Relaxed structures: amorphous Si90Sr10 oxynitride with 27% N

A learned potential made each cell by melting and quenching, and set its density. DFT then relaxed only the atoms.

A cell of the glass (N14O38Si28Sr3), relaxed in r2SCAN:
83
Lattice="10.4214 0 0 0 10.4214 0 0 0 10.4214" pbc="T T T"
O 3.397 10.337 0.306
N 9.496 1.625 0.511
Si 7.803 7.452 0.583
Si 2.176 1.095 0.77
Si 1.611 4.058 0.928
Si 2.375 9.126 0.896
Si 9.363 3.225 1.137
O 6.765 1.138 1.152
O 6.538 8.205 1.202
N 2.427 2.64 1.483
O 2.487 5.351 1.501
O 8.794 6.747 1.631
O 3.143 7.894 1.621
Si 8.291 1.09 1.675
O 0.208 4.03 1.751
N 1.595 10.287 1.862
O 8.343 2.764 2.319
Sr 5.958 3.288 2.358
Si 2.29 6.689 2.399
N 8.792 10.236 2.517
O 0.741 6.967 2.655
Si 9.588 6.79 3.031
Si 2.57 2.673 3.289
Sr 5.544 7.772 3.304
N 4.145 2.223 3.519
Si 1.687 0.037 3.556
O 6.517 5.484 3.59
O 1.472 1.606 3.846
O 3.106 6.899 3.795
O 9.177 5.473 3.864
Si 9.361 9.612 3.887
O 9.044 7.997 3.952
O 2.121 4.024 4.088
O 3.237 10.097 4.065
O 5.868 0.248 4.223
O 0.546 9.619 4.299
Si 4.336 0.875 4.419
Si 7.731 5.315 4.609
O 8.55 10.28 5.162
Si 2.819 6.757 5.414
Si 6.98 10.259 5.364
O 7.901 3.941 5.542
O 6.495 8.676 5.53
Si 2.188 4.499 5.666
O 3.637 5.391 5.747
N 1.247 6.115 5.706
O 4.165 1.239 6.016
N 7.599 6.259 6.104
O 3.491 8.075 6.111
O 6.674 0.752 6.669
Si 6.981 7.668 6.74
Si 8.024 4.803 6.945
N 1.956 3.609 7.012
Si 5.164 0.958 7.214
Si 0.476 6.226 7.252
Si 4.253 8.396 7.513
O 5.601 7.5 7.636
O 8.029 8.545 7.59
N 9.62 5.059 7.667
O 4.757 9.927 7.829
N 0.222 7.841 7.953
N 6.899 4.313 8.145
N 1.848 6.056 8.347
O 5.23 2.021 8.437
O 9.911 2.417 8.405
Si 2.39 4.408 8.39
Si 9.317 8.74 8.562
O 3.202 8.242 8.71
O 9.703 10.295 8.703
Si 5.44 3.612 8.801
O 3.987 4.297 8.825
Si 10.097 3.944 8.933
Si 1.684 7.632 8.891
Si 10.204 1.207 9.452
N 1.262 4.001 9.694
O 1.391 1.101 9.774
Si 7.386 4.717 9.76
O 8.684 8.393 10.023
O 7.178 6.271 10.058
N 8.907 4.188 10.21
Sr 5.824 10 10.228
O 6.06 3.854 10.344
O 1.352 8.35 10.321

A cell of the glass (N14O38Si28Sr3), relaxed in r2SCAN:
83
Lattice="10.4214 0 0 0 10.4214 0 0 0 10.4214" pbc="T T T"
Sr 4.97 6.194 0.007
N 4.898 1.423 0.191
O 5.8 9.124 0.155
N 3.633 3.964 0.307
O 2.508 6.3 0.584
Si 9.801 3.214 0.756
Si 2.195 4.664 0.784
Si 1.828 7.789 0.827
N 0.121 7.666 1.147
O 9.408 1.635 1.154
Si 6.699 8.848 1.562
O 7.829 9.986 1.556
O 2.899 8.633 1.74
Si 5.078 1.656 1.93
N 7.599 7.364 1.873
Si 8.226 1.018 2.133
N 6.783 1.923 2.181
O 9.72 3.763 2.27
O 1.7 4.717 2.372
O 5.046 6.261 2.401
Si 9.368 7.444 2.385
O 4.06 0.552 2.563
O 5.497 8.942 2.672
Si 3.916 9.363 2.834
O 4.838 3.043 2.901
O 7.034 4.721 2.896
Si 6.563 6.302 2.88
Si 6.497 3.241 3.249
O 9.776 6.083 3.158
Si 0.223 4.694 3.253
O 9.567 8.594 3.526
O 8.546 0.848 3.72
Sr 3.332 4.916 4.238
O 3.306 9.1 4.295
O 6.756 6.911 4.367
N 7.077 2.857 4.82
N 0.691 4.306 4.754
Si 7.764 1.287 5.089
O 1.138 7.828 5.147
Si 10.065 8.513 5.078
Si 2.582 8.472 5.649
O 6.689 0.143 5.665
O 10.281 9.997 5.664
Si 7.391 6.975 5.842
O 8.869 7.665 5.854
O 5.195 4.034 6.006
O 3.615 7.144 5.962
O 8.86 1.61 6.199
Si 6.83 3.894 6.186
O 0.978 2.062 6.34
Si 1.043 3.763 6.265
O 7.464 5.399 6.286
Si 10.256 0.904 6.631
N 2.616 4.144 6.688
N 6.208 7.905 6.81
N 2.482 9.412 7.001
Si 6.568 9.643 7.047
Si 4.119 4.177 7.249
Si 4.674 7.153 7.22
O 7.227 3.185 7.582
O 0.101 4.254 7.598
O 8.04 9.703 7.643
O 4.778 5.614 7.846
O 5.574 10.305 8.181
N 10.317 0.656 8.286
O 4.378 2.946 8.333
Si 2.717 8.896 8.54
Sr 2.051 1.773 8.592
O 4.015 7.816 8.568
Si 8.89 0.014 8.819
Si 7.573 2.864 9.14
Si 10.168 4.7 9.109
O 9.941 6.347 9.214
O 7.822 1.24 9.356
O 3.399 10.093 9.496
N 1.502 8.317 9.618
O 9.161 9.036 9.702
Si 5.01 10.335 9.722
N 8.885 3.731 9.793
Si 4.735 3.01 9.945
O 6.285 3.561 9.946
Si 10.263 7.859 9.856
N 0.798 4.004 10.385

A cell of the glass (N14O36Si27Sr3), relaxed in r2SCAN:
80
Lattice="10.2974 0 0 0 10.2974 0 0 0 10.2974" pbc="T T T"
O 4.187 8.73 0.078
Sr 3.032 0.462 0.249
Si 7.76 8.668 0.417
O 8.425 7.11 0.634
O 5.829 6.086 0.89
O 0.707 9.012 0.917
O 0.829 1.748 1.001
O 6.891 2.671 1.011
Si 4.726 4.885 1.079
N 0.936 4.122 1.159
Si 1.739 5.65 1.205
N 3.292 5.433 1.914
N 7.191 9.168 1.892
O 0.814 6.694 2.026
Si 1.327 2.777 2.23
Sr 4.982 7.996 2.234
Si 0.59 8.259 2.358
Si 6.377 2.928 2.526
N 5.184 4.084 2.473
N 2.989 2.602 2.606
N 3.71 10.083 2.639
O 7.789 3.446 3.202
Si 3.916 1.325 3.305
Si 3.552 4.185 3.275
N 5.618 1.637 3.423
Si 7.907 9.028 3.379
N 9.576 8.573 3.502
O 0.422 2.616 3.604
N 1.68 8.629 3.689
O 1.933 4.618 3.983
Si 2.993 9.602 4.078
O 7.111 7.749 4.159
O 7.763 0.117 4.309
O 3.041 0.874 4.741
Si 0.695 3.829 4.673
Si 7.818 3.945 4.742
Si 6.549 1.107 4.796
O 4.182 3.895 4.829
Si 0.405 8.44 4.817
N 9.434 4.583 5.044
N 6.61 5.143 5.175
O 3.781 8.761 5.262
N 6.857 2.678 5.53
Si 6.91 6.794 5.476
Si 5.537 3.896 5.748
O 5.702 0.125 5.802
N 0.372 7.089 5.896
O 1.181 3.324 6.212
Si 9.556 5.858 6.225
O 0.766 9.426 6.172
O 5.798 7.61 6.296
Si 5.025 9.029 6.291
O 8.195 6.684 6.463
Sr 2.224 1.119 7.119
Si 0.8 8.107 7.236
O 4.992 3.927 7.266
Si 1.122 4.202 7.615
O 10.093 5.129 7.6
O 2.45 5.098 7.718
O 2.268 7.727 7.774
O 4.682 9.222 7.86
Si 2.8 6.424 8.597
O 10.181 8.183 8.556
O 3.926 1.895 8.664
Si 4.975 3.09 8.677
O 4.379 6.692 8.73
O 6.556 2.647 8.829
O 1.087 3.114 8.826
O 1.076 0.118 9.037
Si 4.998 8.183 9.127
N 6.651 7.916 9.526
O 7.522 4.907 9.704
Si 0.066 9.379 9.703
O 9.084 2.863 9.904
Si 7.522 3.28 9.951
O 4.597 4.097 9.954
O 1.999 6.237 9.994
O 8.813 9.72 10.038
Si 7.138 6.387 10.227
Si 0.335 3 10.291

A cell of the glass (N14O38Si28Sr3), relaxed in r2SCAN:
83
Lattice="10.4214 0 0 0 10.4214 0 0 0 10.4214" pbc="T T T"
Si 0.967 3.043 0.132
O 7.924 6.683 0.18
N 2.349 4.032 0.34
O 4.421 7.924 0.62
Si 3.969 3.563 0.694
Si 2.801 8.456 0.934
N 1.918 7.046 1.214
N 4.308 2.028 1.293
Si 2.386 5.365 1.416
N 0.325 2.701 1.658
N 4.051 4.946 1.828
Si 8.067 6.525 1.861
O 6.292 0.232 2.094
N 8.813 4.764 2.112
O 7.269 8.079 2.079
O 9.574 7.22 2.228
Si 5.583 1.729 2.338
O 6.724 2.863 2.268
Si 0.688 6.816 2.44
O 2.715 9.292 2.413
N 1.117 5.192 2.543
Si 10.289 4.039 2.627
N 6.703 5.659 2.841
Si 7.011 9.382 2.937
Sr 2.043 1.645 3.009
Si 7.513 4.124 2.955
Si 5.042 5.483 3.092
O 8.419 9.872 3.619
O 4.833 1.682 3.807
O 4.358 6.808 3.759
O 1.196 7.541 3.822
Si 2.011 8.906 3.848
O 5.849 9.042 4.041
O 0.848 10.05 4.085
O 5.117 4.301 4.34
N 10.186 3.882 4.395
O 7.682 3.537 4.531
Si 9.65 10.229 4.623
Si 4.7 8.105 4.66
O 9.711 1.409 4.791
Si 4.588 2.853 4.887
O 3.274 8.894 4.895
O 2.996 3.081 5.106
Si 9.011 2.813 5.367
Si 0 4.903 5.758
O 9.626 6.421 6.04
O 5.347 7.511 6.069
N 9.509 9.323 6.063
O 5.224 2.169 6.22
O 1.557 5.087 6.204
Sr 6.625 5.144 6.233
O 7.93 1.874 6.41
Si 2.698 3.967 6.534
O 5.707 9.938 6.643
N 9.561 3.793 6.756
Si 9.207 7.784 6.862
N 4.153 4.576 7.094
Si 6.029 8.44 7.249
Si 5.179 0.943 7.253
O 2.018 2.778 7.427
O 1.122 0.256 7.586
N 7.568 7.67 7.634
Si 10.137 9.876 7.612
O 3.72 0.877 8.033
Si 7.898 1.501 7.964
O 10.144 8.307 8.139
Si 2.108 1.391 8.237
O 8.964 0.327 8.349
O 6.333 1.132 8.41
Si 9.25 3.93 8.426
O 8.424 5.34 8.439
O 5.118 8.522 8.624
Si 4.457 5.004 8.66
O 8.193 2.788 8.881
N 5.837 6.076 9.022
Si 7.488 6.477 9.083
O 3.449 6.239 9.211
O 0.04 3.882 9.466
Si 4.676 7.242 9.579
O 1.604 1.717 9.74
O 4.736 3.763 9.682
O 2.61 9.522 10.229
Sr 4.788 0.062 10.265

A cell of the glass (N14O38Si28Sr3), relaxed in r2SCAN:
83
Lattice="10.4214 0 0 0 10.4214 0 0 0 10.4214" pbc="T T T"
O 8.702 8.358 0.011
O 8.867 1.302 0.248
Si 10.101 2.33 0.159
Si 3.408 4.516 0.224
N 1.316 1.836 0.548
N 4.476 5.82 0.606
O 9.659 3.79 0.654
O 6.218 1.249 0.833
Si 8.795 5.126 1.039
O 6.072 7.511 1.019
O 0.633 8.846 0.999
N 10.056 6.301 1.206
Si 5.057 2.354 1.29
Si 1.345 6.233 1.257
Si 9.685 8.008 1.295
N 3.655 8.535 1.446
N 2.203 4.744 1.548
O 3.805 1.369 1.68
Si 4.622 7.185 1.753
Si 2.067 8.779 1.905
Si 2.212 1.329 1.977
O 7.947 4.697 2.339
N 5.58 3.481 2.443
O 1.709 7.253 2.518
O 1.883 10.282 2.576
O 9.128 8.257 2.833
O 1.902 2.458 3.128
Si 2.14 4.066 3.117
Si 7.13 3.584 3.266
N 4.983 6.511 3.365
Si 5.04 4.778 3.487
N 7.968 2.271 3.724
O 3.524 4.315 3.99
O 0.981 4.688 4.052
O 9.157 5.991 4.332
Si 8.829 7.596 4.304
O 6.329 4.497 4.479
O 7.243 7.731 4.596
Si 5.645 7.397 4.744
O 4.586 1.049 4.827
O 4.83 8.788 4.844
Si 10.133 4.903 5.002
Si 8.725 2.043 5.132
O 9.72 0.706 5.153
O 9.566 3.474 5.547
N 9.838 8.24 5.642
Si 4.841 10.189 5.678
Sr 3.596 2.705 5.994
O 5.446 6.659 6.22
Si 9.961 9.91 6.199
O 0.068 5.612 6.439
O 6.243 10.156 6.543
O 7.899 1.872 6.606
O 3.647 10.107 6.859
O 0.985 10.157 6.916
Si 10.238 7.147 6.959
Si 7.43 0.462 7.332
O 8.795 9.989 7.33
O 5.062 2.691 7.675
O 1.173 7.493 7.743
Si 5.307 6.64 7.844
Si 2.347 10.322 7.765
Sr 8.611 4.167 7.959
O 9.035 6.959 8.072
O 3.774 7.193 8.235
O 2.417 1.453 8.335
N 5.569 5.198 8.689
O 7.037 0.474 8.923
Si 5.546 3.493 8.949
Si 2.341 7.617 8.86
N 6.399 7.552 8.877
O 0.143 2.64 8.988
O 2.465 9.272 9.029
Si 1.766 2.51 9.404
O 2.346 4.05 9.378
Si 8.046 7.291 9.363
N 7.113 3.101 9.492
Si 7.353 1.611 10.095
Si 6.012 6.2 10.212
O 1.92 6.759 10.181
Sr 5.19 9.531 10.184
N 7.773 5.819 10.258
N 4.463 3.187 10.359

A cell of the glass (N14O38Si28Sr3), relaxed in r2SCAN:
83
Lattice="10.4214 0 0 0 10.4214 0 0 0 10.4214" pbc="T T T"
N 0.285 5.063 0.033
O 2.722 1.837 0.237
O 0.158 1.588 0.258
N 5.172 6.432 0.487
O 5.197 0.91 0.748
Si 6.606 0.015 0.83
N 7.968 0.909 0.95
Si 6.626 5.564 1.044
O 8.275 5.753 0.959
Si 3.554 6.504 1.059
Si 1.468 1.394 1.185
Si 1.698 8.784 1.459
O 0.267 8.114 1.93
O 1.692 10.363 1.851
N 3.099 7.926 1.997
O 6.39 9.358 2.051
O 3.236 5.298 2.156
O 1.383 2.421 2.449
Sr 0.036 4.636 2.438
O 6.464 5.218 2.581
Si 9.894 8.02 3.368
Si 6.657 8.8 3.532
Si 3.714 7.956 3.625
Si 3.173 5.109 3.798
N 5.404 7.526 3.818
N 8.174 8.065 3.801
Si 2.035 2.496 3.992
Si 5.93 5.82 3.998
N 10.041 6.456 4.051
O 8.917 1.044 4.233
O 0.147 9.281 4.168
N 3.658 1.899 4.255
O 6.407 2.343 4.324
N 1.91 4.14 4.323
O 3.306 9.4 4.26
N 4.726 4.626 4.382
O 2.946 6.675 4.385
O 6.55 10.117 4.515
Si 7.354 1.083 4.811
Si 4.953 2.933 4.826
Si 10.235 0.278 4.885
N 1.359 1.109 4.852
Si 8.569 6.72 4.873
Si 3.013 0.436 4.959
O 7.235 5.78 4.976
Sr 1.131 5.883 6.068
O 7.482 1.273 6.401
O 9.103 6.849 6.431
O 9.761 10.307 6.378
O 3.526 0.252 6.482
O 4.838 2.911 6.454
O 9.504 3.135 6.891
Si 8.239 2.329 7.411
O 5.509 9.237 7.547
Si 3.967 9.719 7.712
O 2.794 8.565 7.83
O 6.984 3.241 7.919
Si 5.383 3.393 7.896
Si 9.382 10.134 7.949
Si 9.242 7.151 8.036
O 1.73 4.77 8.121
O 4.902 4.95 8.146
N 8.412 8.698 8.217
Sr 0.941 2.536 8.295
N 0.526 7.178 8.472
O 0.5 9.912 8.499
N 8.852 1.197 8.628
O 6.323 7.082 8.584
Si 6.684 8.667 8.577
O 8.682 5.818 8.77
Si 1.427 8.602 8.755
O 3.766 0.125 9.071
O 4.661 2.534 9.063
Si 1.312 5.73 9.343
Si 5.599 5.834 9.305
O 6.467 9.448 9.941
Si 4.163 1.354 10.038
O 6.534 4.692 10.074
Si 9.078 4.963 10.117
O 2.667 6.283 10.135
O 8.758 3.351 10.187
Si 8.906 1.703 10.319
O 1.818 8.759 10.292
